Relaxed surfaces of CuSbTe (Pnma)

Miller indices refer to the conventional cell with roughly a = 13.0 Å, b = 4.3 Å, c = 6.2 Å. A slab's termination, or an adsorbate's site, needn't be the most stable one. Unless it was free, the lattice is the bulk crystal's, which may come from another functional.

A (100) slab with F added as an adsorbate (Cu8FSb8Te8), relaxed in r2SCAN with the first 12 atoms held:
25
Lattice="4.3285 6.1023 0 -4.3285 6.1023 0 0 0 25.2885" pbc="T T F"
Te 1.082 2.148 5.849
Te 1.082 8.25 5.849
Cu -1.082 3.265 6.423
Cu -1.082 9.368 6.423
Sb -1.082 5.292 7.91
Sb 3.246 5.292 7.91
Sb -3.246 7.14 8.424
Sb 1.082 7.14 8.424
Cu 1.082 2.605 10.443
Te -1.082 3.974 10.411
Cu 1.082 8.707 10.443
Te -1.082 10.076 10.411
Cu -1.05 5.674 12.349
Cu 3.214 5.674 12.349
Te -3.246 7.021 12.37
Te 1.082 7.053 12.359
Sb -1.138 4.097 14.385
Sb -1.026 10.199 14.385
Sb 1.082 2.308 14.829
Sb 1.082 8.357 15.151
Cu -3.246 6.424 16.34
Cu 1.082 6.181 16.366
Te -1.119 5.282 16.916
Te 3.283 5.282 16.916
F 1.082 9.073 17.036
